Relaxed surfaces of Ti8B14CdSb (P3m1)

Miller indices refer to the conventional cell with roughly a = 3.0 Å, c = 29.9 Å. A slab's termination, or an adsorbate's site, needn't be the most stable one. Unless it was free, the lattice is the bulk crystal's, which may come from another functional.

A (01-13) slab (70 B, 5 Cd, 5 Sb and 40 Ti atoms), relaxed in r2SCAN with the first 72 atoms held:
120
Lattice="3.0457 0 0 -1.5229 30.9873 0 0 0 30.8245" pbc="T T F"
B 1.523 30.538 11.63
B 1.523 2.882 11.659
B 1.523 9.553 11.716
Ti 0 25.656 12.01
Ti 0 4.655 12.101
B 1.523 20.751 12.396
B 1.523 6.438 12.539
Sb 0 16.841 12.52
B 1.523 27.432 12.45
B 0 30.763 12.48
B 0 9.789 12.563
Ti 0 22.546 12.832
Ti 0 1.555 12.919
Ti 1.523 11.484 13.025
Cd 0 13.986 13.274
B 1.523 24.325 13.271
B 0 27.656 13.301
B 1.523 3.33 13.36
B 0 6.665 13.388
Ti 0 19.483 13.641
Ti 1.523 29.432 13.741
Ti 1.523 8.448 13.827
B 1.523 21.216 14.092
B 0 24.548 14.122
B 1.523 0.224 14.18
B 0 3.556 14.21
B 0 10.227 14.267
Ti 1.523 26.33 14.56
Ti 1.523 5.329 14.651
B 0 21.424 14.946
B 0 0.449 15.03
B 0 28.106 15.001
B 0 7.111 15.089
B 1.523 10.463 15.114
Sb 1.523 17.515 15.07
Ti 1.523 23.219 15.382
Ti 1.523 2.228 15.47
Ti 0 12.157 15.575
Cd 1.523 14.66 15.824
B 0 24.999 15.821
B 0 4.004 15.91
B 1.523 7.339 15.939
B 1.523 28.33 15.851
Ti 1.523 20.157 16.191
Ti 0 30.106 16.291
Ti 0 9.121 16.377
B 0 21.89 16.642
B 0 0.898 16.73
B 1.523 25.221 16.672
B 1.523 4.23 16.76
B 1.523 10.9 16.817
Ti 0 27.003 17.11
Ti 0 6.003 17.201
B 1.523 22.098 17.497
B 1.523 1.123 17.58
B 1.523 7.785 17.64
Sb 0 18.188 17.62
B 1.523 28.779 17.551
B 0 11.136 17.664
Ti 0 23.893 17.932
Ti 0 2.902 18.02
Ti 1.523 12.831 18.126
Cd 0 15.333 18.374
B 1.523 25.672 18.371
B 0 29.003 18.401
B 1.523 4.678 18.46
B 0 8.012 18.489
Ti 0 20.83 18.741
Ti 1.523 30.779 18.841
Ti 1.523 9.795 18.927
B 1.523 22.564 19.192
B 0 25.895 19.222
B 1.523 26.2 7.65
Ti 0 0.34 7.97
B 0 26.326 8.153
B 1.523 1.928 8.338
Ti 1.523 28.139 8.724
B 0 2.29 9.039
B 0 29.919 9.065
B 1.523 19.955 9.292
Ti 1.523 25.029 9.535
Ti 1.523 4.037 9.619
B 0 20.073 9.792
B 0 26.78 9.902
B 1.523 30.13 9.921
B 0 5.676 10.049
Ti 1.523 0.891 10.414
Ti 1.523 21.889 10.369
B 0 23.658 10.713
B 0 2.688 10.801
B 1.523 6.051 10.752
B 1.523 27.001 10.754
Ti 1.523 18.809 11.149
Ti 0 28.785 11.196
Ti 0 7.817 11.343
B 0 20.529 11.541
B 1.523 23.874 11.556
B 0 4.996 19.239
B 1.523 1.563 19.36
B 0 11.559 19.383
Ti 1.523 27.646 19.583
Ti 1.523 6.639 19.678
B 0 1.741 19.873
B 0 22.757 20.055
B 1.523 11.794 20.243
B 0 8.404 20.285
Sb 1.523 18.955 20.445
Ti 1.523 24.548 20.397
Ti 0 13.51 20.68
Cd 1.523 16.016 20.918
B 1.523 8.772 20.984
B 0 26.356 20.973
Ti 1.523 21.55 21.302
Ti 0 10.42 21.42
B 1.523 26.489 21.476
B 1.523 12.191 22.021
B 0 12.6 22.725
Ti 1.523 14.123 23.162
Sb 0 20.077 23.276
Cd 0 16.852 23.6

A (01-15) slab (70 B, 5 Cd, 5 Sb and 40 Ti atoms), relaxed in r2SCAN with the first 41 atoms held:
120
Lattice="3.0457 0 0 -1.5229 32.7342 0 0 0 26.6311" pbc="T T F"
B 0 22.956 11.233
B 0 4.467 11.687
Sb 1.523 15.447 11.657
Ti 1.523 6.297 11.842
B 0 30.255 11.863
B 0 8.122 11.999
B 1.523 23.309 12.039
Ti 1.523 32.081 12.02
B 1.523 1.169 12.178
Ti 0 25.137 12.194
Ti 1.523 18.231 12.353
B 1.523 26.96 12.353
B 0 20.013 12.529
B 1.523 8.487 12.799
Cd 1.523 12.744 12.847
B 0 1.524 12.982
Ti 0 10.233 12.991
Ti 1.523 3.344 13.142
B 0 27.314 13.158
B 0 5.173 13.298
B 1.523 20.352 13.34
Ti 1.523 29.137 13.316
Ti 0 22.193 13.491
B 0 30.963 13.473
B 1.523 24.019 13.647
B 1.523 5.53 14.101
Sb 0 16.509 14.071
Ti 0 7.359 14.256
B 1.523 31.317 14.277
Ti 1.523 0.409 14.434
B 1.523 9.185 14.413
B 0 24.371 14.453
B 0 2.232 14.592
Ti 1.523 26.2 14.609
Ti 0 19.293 14.767
B 0 28.023 14.767
B 1.523 21.076 14.943
B 0 9.55 15.213
Cd 0 13.806 15.261
B 1.523 2.587 15.397
Ti 1.523 11.296 15.406
Ti 0 23.149 7.505
Ti 1.523 16.238 7.616
B 1.523 24.78 7.621
B 0 31.934 7.611
B 0 17.85 7.784
Cd 1.523 10.459 7.865
B 1.523 6.379 8.086
Ti 0 7.884 8.109
B 1.523 32.166 8.065
B 0 25.247 8.258
Ti 1.523 1.348 8.383
B 1.523 18.291 8.44
Sb 0 14.088 8.548
B 0 2.966 8.575
Ti 1.523 27.06 8.557
Ti 0 20.072 8.743
B 0 28.749 8.732
B 1.523 21.908 8.801
B 1.523 3.447 9.19
Ti 0 5.255 9.412
B 1.523 29.176 9.403
B 1.523 7.047 9.639
B 0 22.264 9.612
Ti 0 30.992 9.628
B 0 0.12 9.746
Ti 1.523 24.076 9.824
B 0 25.926 9.933
Ti 0 17.128 9.955
B 1.523 18.934 10.114
Cd 0 11.732 10.321
B 0 7.428 10.405
B 1.523 0.477 10.563
Ti 1.523 9.16 10.586
B 1.523 26.264 10.744
Ti 0 2.296 10.773
B 1.523 4.129 10.867
B 0 19.286 10.921
Ti 0 28.074 10.949
Ti 1.523 21.135 11.067
B 1.523 29.886 11.061
Ti 0 4.391 15.561
B 1.523 28.394 15.568
B 1.523 6.217 15.718
Ti 0 30.205 15.681
B 0 21.415 15.758
Ti 1.523 23.258 15.852
B 1.523 32.015 15.885
B 0 25.077 16.062
B 0 6.576 16.518
Ti 1.523 8.393 16.621
B 0 32.353 16.697
Ti 0 1.475 16.806
B 0 10.217 16.814
Sb 1.523 17.612 16.844
B 1.523 25.434 16.879
B 1.523 3.28 17.017
Ti 0 27.292 17
Ti 1.523 20.429 17.205
B 1.523 29.107 17.224
B 0 22.143 17.428
B 1.523 10.53 17.603
B 0 3.637 17.829
Ti 1.523 5.458 17.902
Cd 1.523 14.787 17.944
B 0 29.534 17.897
Ti 0 12.229 18.058
B 1.523 22.593 18.063
Ti 1.523 31.222 18.073
B 0 7.253 18.198
Ti 0 24.236 18.238
B 1.523 0.299 18.376
B 1.523 26.136 18.562
B 1.523 7.706 18.828
B 0 0.763 19.011
B 0 26.373 19.02
Ti 1.523 2.398 19.125
Ti 0 9.418 19.051
B 1.523 11.119 19.199
Sb 0 19.046 19.231

A (10-10) slab (56 B, 4 Cd, 4 Sb and 32 Ti atoms), relaxed in r2SCAN with the first 48 atoms held:
96
Lattice="3.0457 0 0 0 29.9599 0 0 0 26.1298" pbc="T T F"
B 1.523 0 10.867
B 1.523 3.214 10.867
B 1.523 6.429 10.867
B 1.523 9.66 10.867
B 1.523 20.301 10.867
B 1.523 23.532 10.867
B 1.523 26.747 10.867
Ti 0 1.608 11.746
Ti 0 4.815 11.746
Ti 0 8.041 11.746
Ti 0 11.181 11.746
Ti 0 18.758 11.746
Ti 0 21.925 11.746
Ti 0 25.143 11.746
Ti 0 28.351 11.746
B 1.523 0 12.625
B 1.523 3.212 12.625
B 1.523 6.426 12.625
B 1.523 9.648 12.625
Cd 1.523 13.537 12.625
Sb 1.523 16.49 12.625
B 1.523 20.318 12.625
B 1.523 23.534 12.625
B 1.523 26.747 12.625
B 0 0 13.505
B 0 3.214 13.505
B 0 6.429 13.505
B 0 9.66 13.505
B 0 20.301 13.505
B 0 23.532 13.505
B 0 26.747 13.505
Ti 1.523 1.608 14.384
Ti 1.523 4.815 14.384
Ti 1.523 8.041 14.384
Ti 1.523 11.181 14.384
Ti 1.523 18.758 14.384
Ti 1.523 21.925 14.384
Ti 1.523 25.143 14.384
Ti 1.523 28.351 14.384
B 0 0 15.263
B 0 3.212 15.263
B 0 6.426 15.263
B 0 9.648 15.263
Cd 0 13.537 15.263
Sb 0 16.49 15.263
B 0 20.318 15.263
B 0 23.534 15.263
B 0 26.747 15.263
B 1.523 6.397 7.646
B 1.523 20.397 7.644
B 1.523 9.702 7.66
B 1.523 26.751 7.66
B 0 6.344 8.174
B 0 9.761 8.182
B 0 20.379 8.17
B 0 26.752 8.181
Ti 1.523 8.046 9.133
Ti 1.523 18.793 9.111
Ti 1.523 4.792 9.197
Ti 1.523 11.251 9.21
Ti 1.523 21.943 9.203
Ti 1.523 25.153 9.192
Ti 1.523 28.347 9.188
Ti 1.523 1.606 9.276
Sb 0 16.504 9.409
Cd 0 13.663 9.821
B 0 0.022 9.982
B 0 3.184 9.986
B 0 6.408 9.985
B 0 9.676 9.988
B 0 20.326 9.98
B 0 23.547 9.995
B 0 26.752 9.99
B 1.523 3.236 16.143
B 1.523 6.464 16.147
B 1.523 23.53 16.14
B 1.523 26.74 16.135
B 1.523 29.942 16.144
B 1.523 9.658 16.156
B 1.523 20.274 16.152
Ti 0 4.845 16.936
Ti 0 8.061 16.864
Ti 0 11.228 16.926
Ti 0 18.694 16.941
Ti 0 21.917 16.929
Ti 0 25.128 16.936
Ti 0 28.332 16.926
Ti 0 1.611 17
B 1.523 3.303 17.957
B 1.523 23.521 17.95
B 1.523 29.877 17.959
Cd 1.523 13.618 18.073
Sb 1.523 16.746 18.44
B 0 3.248 18.487
B 0 23.519 18.468
B 0 29.932 18.488

A (10-11) slab (56 B, 4 Cd, 4 Sb and 32 Ti atoms), relaxed in r2SCAN with the first 41 atoms held:
96
Lattice="3.0457 0 0 1.5229 30.0758 0 0 0 26.9379" pbc="T T F"
Ti 3.046 21.378 11.306
B 3.046 2.584 11.417
Cd 1.523 12.945 11.446
Ti 3.046 24.583 11.588
B 3.046 5.788 11.699
Sb 1.523 15.887 11.705
Ti 3.046 27.78 11.87
B 3.046 9.006 11.982
B 1.523 19.7 12.041
Ti 1.523 0.908 12.152
B 1.523 22.904 12.323
Ti 1.523 4.103 12.433
B 1.523 26.104 12.605
Ti 1.523 7.316 12.716
B 3.046 19.606 12.916
B 1.523 29.305 12.887
Ti 1.523 10.444 12.991
B 3.046 2.429 13.168
B 3.046 22.824 13.199
B 3.046 5.63 13.45
B 3.046 26.027 13.481
B 3.046 8.84 13.733
Ti 1.523 17.992 13.656
B 3.046 29.228 13.763
Ti 1.523 21.147 13.934
B 1.523 2.353 14.044
Cd 3.046 12.714 14.074
Ti 1.523 24.352 14.216
B 1.523 5.556 14.326
Sb 3.046 15.655 14.333
Ti 1.523 27.548 14.497
B 1.523 8.775 14.61
B 3.046 19.469 14.669
Ti 3.046 0.677 14.779
B 3.046 22.672 14.951
Ti 3.046 3.871 15.061
B 3.046 25.873 15.232
Ti 3.046 7.085 15.344
B 1.523 19.375 15.543
B 3.046 29.073 15.514
Ti 3.046 10.212 15.619
B 1.523 26.518 7.657
B 3.046 26.482 8.177
B 3.046 6.032 8.485
B 3.046 9.298 8.771
Ti 1.523 21.518 8.836
B 1.523 5.93 9.008
Ti 1.523 24.794 9.042
B 1.523 9.317 9.305
Ti 1.523 27.986 9.316
B 3.046 20.002 9.463
Ti 3.046 1.123 9.689
B 3.046 23.103 9.677
Ti 3.046 4.301 9.892
B 3.046 26.333 9.98
Ti 3.046 7.541 10.111
B 1.523 19.757 10.211
B 3.046 29.555 10.247
Ti 3.046 10.703 10.44
B 1.523 2.631 10.537
B 1.523 23.03 10.56
B 1.523 5.84 10.818
B 1.523 26.252 10.854
B 1.523 9.09 11.105
Ti 3.046 18.242 11.08
B 1.523 29.458 11.124
B 1.523 2.211 15.804
B 1.523 22.589 15.833
B 1.523 5.415 16.084
B 1.523 25.794 16.098
Ti 3.046 17.719 16.26
B 1.523 8.621 16.361
B 1.523 28.981 16.391
Ti 3.046 20.872 16.558
B 3.046 2.149 16.678
Cd 1.523 12.516 16.696
Ti 3.046 24.143 16.745
B 3.046 5.366 16.965
Ti 3.046 27.306 17.028
B 3.046 8.546 17.253
Sb 1.523 15.395 17.266
B 1.523 19.21 17.34
Ti 1.523 0.454 17.387
Ti 1.523 3.684 17.609
B 1.523 22.473 17.646
Ti 1.523 6.897 17.819
Ti 1.523 10.053 18.144
B 3.046 18.998 18.128
B 3.046 22.414 18.161
B 1.523 28.759 18.192
B 3.046 2.057 18.49
B 3.046 28.769 18.724
Ti 1.523 17.62 18.946
B 1.523 1.955 19.013
Cd 3.046 12.313 19.539
Sb 3.046 15.493 20.231
